Relaxed structures from a DFT study of an adlayer of C6H6 on Mo(111)

They can include metastable forms and reference structures, such as a clean host or a free molecule. Learned potentials proposed many of the starting structures, and made any amorphous part.

A slab (C30H30Mo108), relaxed in rev-vdW-DF2 with the first 54 atoms held:
168
Lattice="13.3588 0 0 -6.6794 11.5691 0 0 0 27.5" pbc="T T F"
Mo 0 2.571 6
Mo 4.453 2.571 6
Mo 8.906 2.571 6
Mo -2.226 6.427 6
Mo 2.227 6.427 6
Mo 6.679 6.427 6
Mo -4.453 10.284 6
Mo 0 10.284 6
Mo 4.453 10.284 6
Mo 2.227 1.286 6.909
Mo 6.679 1.286 6.909
Mo 11.132 1.286 6.909
Mo 0 5.142 6.909
Mo 4.453 5.142 6.909
Mo 8.906 5.142 6.909
Mo -2.226 8.998 6.909
Mo 2.226 8.998 6.909
Mo 6.679 8.998 6.909
Mo 0 0 7.818
Mo 4.453 0 7.818
Mo 8.906 0 7.818
Mo -2.227 3.856 7.818
Mo 2.226 3.856 7.818
Mo 6.679 3.856 7.818
Mo -4.453 7.713 7.818
Mo 0 7.713 7.818
Mo 4.453 7.713 7.818
Mo 0 2.571 8.727
Mo 4.453 2.571 8.727
Mo 8.906 2.571 8.727
Mo -2.226 6.427 8.727
Mo 2.227 6.427 8.727
Mo 6.679 6.427 8.727
Mo -4.453 10.284 8.727
Mo 0 10.284 8.727
Mo 4.453 10.284 8.727
Mo 2.227 1.286 9.636
Mo 6.679 1.286 9.636
Mo 11.132 1.286 9.636
Mo 0 5.142 9.636
Mo 4.453 5.142 9.636
Mo 8.906 5.142 9.636
Mo -2.226 8.998 9.636
Mo 2.226 8.998 9.636
Mo 6.679 8.998 9.636
Mo 0 0 10.545
Mo 4.453 0 10.545
Mo 8.906 0 10.545
Mo -2.227 3.856 10.545
Mo 2.226 3.856 10.545
Mo 6.679 3.856 10.545
Mo -4.453 7.713 10.545
Mo 0 7.713 10.545
Mo 4.453 7.713 10.545
Mo -0.007 2.578 11.464
Mo 4.458 2.575 11.45
Mo 8.912 2.569 11.461
Mo -2.236 6.431 11.476
Mo 2.228 6.447 11.47
Mo 6.673 6.43 11.495
Mo -4.455 10.277 11.46
Mo 0 10.277 11.469
Mo 4.462 10.275 11.476
Mo 11.13 1.28 12.344
Mo 0 5.165 12.336
Mo 2.231 8.995 12.349
Mo 2.233 1.29 12.358
Mo 6.69 1.284 12.358
Mo 8.905 5.13 12.39
Mo 4.439 5.155 12.371
Mo -2.213 8.984 12.382
Mo 6.683 8.993 12.399
Mo 2.23 3.883 13.246
Mo -2.223 11.56 13.241
Mo 0.001 0.024 13.286
Mo 6.672 3.846 13.254
Mo -2.225 3.874 13.286
Mo -4.449 7.708 13.294
Mo -0.019 7.73 13.314
Mo 4.448 7.728 13.327
Mo 2.239 11.528 13.28
Mo 0.009 2.577 14.14
Mo -4.416 10.281 14.141
Mo 4.436 2.595 14.159
Mo 8.93 2.553 14.18
Mo -2.259 6.45 14.181
Mo 2.224 6.468 14.221
Mo 0 10.274 14.162
Mo 4.468 10.323 14.2
Mo 6.667 6.381 14.256
Mo 2.231 1.335 15.031
Mo 6.687 1.284 15.007
Mo 0.03 5.167 15.034
Mo 11.164 1.328 15.075
Mo 4.421 5.136 15.092
Mo 8.89 5.095 15.128
Mo 2.169 8.987 15.124
Mo 6.695 9.074 15.067
Mo -2.215 9.02 15.208
Mo 4.43 0.076 15.741
Mo 8.895 0.092 15.839
Mo 8.828 7.745 15.82
Mo 4.469 7.813 15.841
Mo -6.483 11.535 15.835
Mo 6.633 3.632 15.904
Mo -2.235 3.895 15.856
Mo 2.197 3.912 15.862
Mo -0.063 7.608 16.046
C 5.804 6.118 16.816
C 7.334 6.075 16.783
H 10.553 1 16.905
H -0.206 3.321 17.218
C 0.295 4.293 17.194
C -0.614 5.462 17.234
C 1.472 9.041 17.202
C 11.241 1.896 17.326
H 7.685 7.031 17.277
C 5.149 4.913 17.354
C 7.951 4.899 17.424
H -1.712 5.236 17.355
H 5.5 7.076 17.395
C 2.871 8.554 17.407
H 9.431 3.048 17.494
H 4.064 4.986 17.537
C -3.429 8.913 17.494
C -2.559 10.107 17.51
C 1.195 10.433 17.549
H 9.021 5.003 17.641
H 2.909 7.462 17.613
H 0.155 10.756 17.562
H 0.716 8.358 17.698
C -4.872 9.068 17.658
C -5.487 10.407 17.678
C -3.193 11.405 17.728
C -4.628 11.548 17.733
H 12.787 0.459 17.88
C 10.439 2.947 17.906
C 1.568 4.324 17.95
H -3.003 8.049 18.022
H -1.6 9.961 18.019
H 1.666 0.915 18.145
C 12.314 1.413 18.145
C 5.823 3.861 18.052
C 7.23 3.882 18.127
C -0.273 6.6 18.082
C 3.757 9.366 18.219
C 2.181 11.235 18.17
H 4.057 0.6 18.276
H 1.903 3.337 18.328
H 6.963 10.443 18.293
H 8.052 8.415 18.43
H 5.234 3.084 18.543
H -1.121 7.166 18.503
C 3.44 10.664 18.546
H 8.568 0.633 18.594
H 4.67 8.917 18.622
H 7.77 3.138 18.712
C 1.77 5.431 18.855
C 0.897 6.478 18.936
H 4.126 11.259 19.148
C 10.784 3.517 19.155
C -0.703 2 19.345
H 10.142 4.294 19.582
H 2.613 5.386 19.552
H 1.071 7.263 19.678
C -1.455 3.092 19.848
H 0.126 1.597 19.933
H -1.184 3.55 20.799
